Relaxed surfaces of Si7C (P-43m)

Miller indices refer to the conventional cell with roughly a = 5.2 Å. A slab's termination, or an adsorbate's site, needn't be the most stable one. Unless it was free, the lattice is the bulk crystal's, which may come from another functional.

A (100) slab with O added as an adsorbate (4 C, 1 O and 28 Si atoms), relaxed in RPBE with the first 22 atoms held:
33
Lattice="5.226 0 0 0 10.452 0 0 0 24.172" pbc="T T F"
Si 2.55 9.929 5.667
Si 1.095 8.065 6.271
Si 3.819 4.6 6.828
Si 1.52 5.943 7.204
Si 4.404 9.304 7.151
Si 1.571 0.809 7.317
Si 2.648 2.784 8.029
Si 2.755 7.993 8.194
C 0.081 0.101 8.347
C 5.211 5.248 8.3
Si 4.033 1.258 9.347
Si 1.109 4.021 9.394
Si 4.06 6.382 9.408
Si 1.245 9.318 9.451
Si 2.554 5.257 10.808
Si 0.023 7.85 10.802
Si 2.672 0.031 10.864
Si 5.203 2.624 10.869
Si 3.981 4.092 12.221
Si 1.166 1.156 12.264
Si 1.193 6.484 12.325
Si 4.117 9.247 12.278
C 5.165 5.323 13.322
C 0.11 10.396 13.329
Si 2.509 2.747 13.491
Si 2.593 7.859 13.65
Si 3.706 5.939 14.442
Si 0.888 4.079 14.484
Si 1.315 9.6 14.739
Si 4.403 0.45 14.975
O 2.788 10.409 15.129
Si 4.18 2.816 15.233
Si 2.747 4.589 16.075

A (100) slab with CO added as an adsorbate (5 C, 1 O and 28 Si atoms), relaxed in RPBE with the first 22 atoms held:
34
Lattice="5.226 0 0 0 10.452 0 0 0 24.172" pbc="T T F"
Si 2.55 9.929 5.667
Si 1.095 8.065 6.271
Si 3.819 4.6 6.828
Si 1.52 5.943 7.204
Si 4.404 9.304 7.151
Si 1.571 0.809 7.317
Si 2.648 2.784 8.029
Si 2.755 7.993 8.194
C 0.081 0.101 8.347
C 5.211 5.248 8.3
Si 4.033 1.258 9.347
Si 1.109 4.021 9.394
Si 4.06 6.382 9.408
Si 1.245 9.318 9.451
Si 2.554 5.257 10.808
Si 0.023 7.85 10.802
Si 2.672 0.031 10.864
Si 5.203 2.624 10.869
Si 3.981 4.092 12.221
Si 1.166 1.156 12.264
Si 1.193 6.484 12.325
Si 4.117 9.247 12.278
C 5.15 5.318 13.32
C 0.09 10.414 13.363
Si 2.483 2.757 13.483
Si 2.638 7.881 13.644
Si 3.681 5.929 14.421
Si 0.826 4.048 14.48
Si 1.545 9.786 14.597
Si 4.047 0.403 14.837
Si 4.112 2.765 15.269
Si 2.685 4.574 16.036
C 0.102 9.84 16.059
O 0.066 9.451 17.188

A (100) slab (4 C and 28 Si atoms), relaxed in RPBE with the first 22 atoms held:
32
Lattice="5.226 0 0 0 10.452 0 0 0 24.172" pbc="T T F"
Si 2.55 9.929 5.667
Si 1.095 8.065 6.271
Si 3.819 4.6 6.828
Si 1.52 5.943 7.204
Si 4.404 9.304 7.151
Si 1.571 0.809 7.317
Si 2.648 2.784 8.029
Si 2.755 7.993 8.194
C 0.081 0.101 8.347
C 5.211 5.248 8.3
Si 4.033 1.258 9.347
Si 1.109 4.021 9.394
Si 4.06 6.382 9.408
Si 1.245 9.318 9.451
Si 2.554 5.257 10.808
Si 0.023 7.85 10.802
Si 2.672 0.031 10.864
Si 5.203 2.624 10.869
Si 3.981 4.092 12.221
Si 1.166 1.156 12.264
Si 1.193 6.484 12.325
Si 4.117 9.247 12.278
C 5.148 5.325 13.328
C 0.019 0.021 13.372
Si 2.473 2.763 13.477
Si 2.578 8.007 13.643
Si 3.661 6.036 14.359
Si 3.709 0.718 14.477
Si 0.828 4.079 14.526
Si 1.405 9.824 14.847
Si 4.131 2.847 15.398
Si 2.678 4.71 16.01

A (100) slab with Si6 beyond the crystal's formula (2 C and 20 Si atoms), relaxed in r2SCAN:
22
Lattice="5.1721 0 0 0 5.1721 0 0 0 29.2364" pbc="T T F"
Si 3.639 3.546 7.987
Si 2.145 2.053 8.798
Si 0.025 2.649 9.491
Si 2.742 5.105 9.49
Si 4.219 1.058 10.902
Si 1.149 4.128 10.9
Si 2.671 2.582 11.906
C 0.103 0.01 12.156
Si 1.277 1.186 13.212
Si 4.085 3.993 13.193
Si 2.684 0 14.618
Si 0.084 2.586 14.618
Si 4.085 1.179 16.043
Si 1.277 3.986 16.025
C 0.103 5.162 17.08
Si 2.671 2.59 17.331
Si 1.149 1.044 18.336
Si 4.219 4.114 18.334
Si 2.742 0.067 19.746
Si 0.025 2.523 19.746
Si 2.145 3.119 20.438
Si 3.639 1.626 21.25

A (100) slab with Si16 beyond the crystal's formula (4 C and 44 Si atoms), relaxed in r2SCAN:
48
Lattice="5.1721 0 0 0 10.3443 0 0 0 29.2364" pbc="T T F"
Si 2.321 1.911 6.481
Si 0.914 0.203 7.388
Si 3.459 6.865 7.871
Si 3.932 1.188 8.099
Si 1.709 8.501 8.236
Si 1.815 3.272 8.265
Si 2.627 5.215 9.35
Si 5.052 7.652 9.41
Si 0.015 2.553 9.523
Si 2.649 10.227 9.538
Si 1.045 6.169 10.816
Si 1.137 1.04 10.909
Si 4.04 4.059 10.861
Si 4.111 9.12 10.947
Si 2.562 7.641 11.937
Si 2.599 2.542 11.974
C 5.157 5.104 12.091
C 0.025 10.27 12.117
Si 4.011 1.111 13.204
Si 1.165 3.938 13.193
Si 3.986 6.268 13.197
Si 1.19 9.081 13.202
Si 0 2.527 14.618
Si 2.586 5.097 14.618
Si 0 7.682 14.618
Si 2.586 10.27 14.618
Si 1.162 1.111 16.032
Si 4.007 3.938 16.043
Si 1.187 6.268 16.04
Si 3.983 9.081 16.035
C 0.015 5.104 17.146
C 5.148 10.27 17.12
Si 2.573 2.542 17.263
Si 2.61 7.641 17.299
Si 4.035 1.04 18.327
Si 1.061 9.12 18.289
Si 1.132 4.059 18.375
Si 4.128 6.169 18.421
Si 5.157 2.553 19.713
Si 2.523 10.227 19.699
Si 0.12 7.652 19.827
Si 2.545 5.215 19.887
Si 3.357 3.272 20.971
Si 3.463 8.501 21.001
Si 1.24 1.188 21.138
Si 1.713 6.865 21.366
Si 4.259 0.203 21.849
Si 2.851 1.911 22.756

A (100) slab with N added as an adsorbate (4 C, 1 N and 28 Si atoms), relaxed in RPBE with the first 22 atoms held:
33
Lattice="5.226 0 0 0 10.452 0 0 0 24.172" pbc="T T F"
Si 2.55 9.929 5.667
Si 1.095 8.065 6.271
Si 3.819 4.6 6.828
Si 1.52 5.943 7.204
Si 4.404 9.304 7.151
Si 1.571 0.809 7.317
Si 2.648 2.784 8.029
Si 2.755 7.993 8.194
C 0.081 0.101 8.347
C 5.211 5.248 8.3
Si 4.033 1.258 9.347
Si 1.109 4.021 9.394
Si 4.06 6.382 9.408
Si 1.245 9.318 9.451
Si 2.554 5.257 10.808
Si 0.023 7.85 10.802
Si 2.672 0.031 10.864
Si 5.203 2.624 10.869
Si 3.981 4.092 12.221
Si 1.166 1.156 12.264
Si 1.193 6.484 12.325
Si 4.117 9.247 12.278
C 5.22 5.289 13.321
C 5.225 10.447 13.438
Si 2.555 2.721 13.493
Si 2.675 7.792 13.569
Si 1.452 9.594 14.438
Si 0.979 4.101 14.54
Si 3.826 5.966 14.486
Si 3.919 0.934 14.624
N 2.6 0.066 15.181
Si 4.351 2.998 15.528
Si 2.779 4.728 16.148

A (100) slab with H added as an adsorbate (4 C, 1 H and 28 Si atoms), relaxed in RPBE with the first 22 atoms held:
33
Lattice="5.226 0 0 0 10.452 0 0 0 24.172" pbc="T T F"
Si 2.55 9.929 5.667
Si 1.095 8.065 6.271
Si 3.819 4.6 6.828
Si 1.52 5.943 7.204
Si 4.404 9.304 7.151
Si 1.571 0.809 7.317
Si 2.648 2.784 8.029
Si 2.755 7.993 8.194
C 0.081 0.101 8.347
C 5.211 5.248 8.3
Si 4.033 1.258 9.347
Si 1.109 4.021 9.394
Si 4.06 6.382 9.408
Si 1.245 9.318 9.451
Si 2.554 5.257 10.808
Si 0.023 7.85 10.802
Si 2.672 0.031 10.864
Si 5.203 2.624 10.869
Si 3.981 4.092 12.221
Si 1.166 1.156 12.264
Si 1.193 6.484 12.325
Si 4.117 9.247 12.278
C 5.183 5.288 13.328
C 0.036 0.011 13.422
Si 2.507 2.719 13.479
Si 2.655 7.896 13.623
Si 3.674 5.913 14.376
Si 3.76 0.721 14.544
Si 0.89 4.06 14.532
Si 1.594 9.806 14.548
Si 4.168 2.868 15.433
H 1.141 9.774 15.98
Si 2.699 4.672 16.109

A (100) slab with H added as an adsorbate (4 C, 1 H and 28 Si atoms), relaxed in RPBE with the first 22 atoms held:
33
Lattice="5.226 0 0 0 10.452 0 0 0 24.172" pbc="T T F"
Si 2.55 9.929 5.667
Si 1.095 8.065 6.271
Si 3.819 4.6 6.828
Si 1.52 5.943 7.204
Si 4.404 9.304 7.151
Si 1.571 0.809 7.317
Si 2.648 2.784 8.029
Si 2.755 7.993 8.194
C 0.081 0.101 8.347
C 5.211 5.248 8.3
Si 4.033 1.258 9.347
Si 1.109 4.021 9.394
Si 4.06 6.382 9.408
Si 1.245 9.318 9.451
Si 2.554 5.257 10.808
Si 0.023 7.85 10.802
Si 2.672 0.031 10.864
Si 5.203 2.624 10.869
Si 3.981 4.092 12.221
Si 1.166 1.156 12.264
Si 1.193 6.484 12.325
Si 4.117 9.247 12.278
C 5.12 5.302 13.293
C 0.04 0.006 13.36
Si 2.575 2.789 13.566
Si 2.605 7.935 13.64
Si 3.696 0.652 14.399
Si 0.681 3.975 14.468
Si 3.971 6.214 14.593
Si 1.476 9.788 14.814
Si 4.178 2.681 15.524
Si 2.623 4.523 15.735
H 4.895 6.741 15.664

A (100) slab with C added as an adsorbate (5 C and 28 Si atoms), relaxed in RPBE with the first 22 atoms held:
33
Lattice="5.226 0 0 0 10.452 0 0 0 24.172" pbc="T T F"
Si 2.55 9.929 5.667
Si 1.095 8.065 6.271
Si 3.819 4.6 6.828
Si 1.52 5.943 7.204
Si 4.404 9.304 7.151
Si 1.571 0.809 7.317
Si 2.648 2.784 8.029
Si 2.755 7.993 8.194
C 0.081 0.101 8.347
C 5.211 5.248 8.3
Si 4.033 1.258 9.347
Si 1.109 4.021 9.394
Si 4.06 6.382 9.408
Si 1.245 9.318 9.451
Si 2.554 5.257 10.808
Si 0.023 7.85 10.802
Si 2.672 0.031 10.864
Si 5.203 2.624 10.869
Si 3.981 4.092 12.221
Si 1.166 1.156 12.264
Si 1.193 6.484 12.325
Si 4.117 9.247 12.278
C 5.171 5.291 13.313
C 0.036 10.414 13.315
Si 2.512 2.722 13.512
Si 2.664 7.958 13.684
Si 3.697 5.968 14.355
Si 0.84 4.034 14.497
C 0.432 10.22 14.681
Si 3.984 0.431 15.084
Si 4.103 2.807 15.332
Si 2.014 9.513 15.456
Si 2.694 4.648 16.003
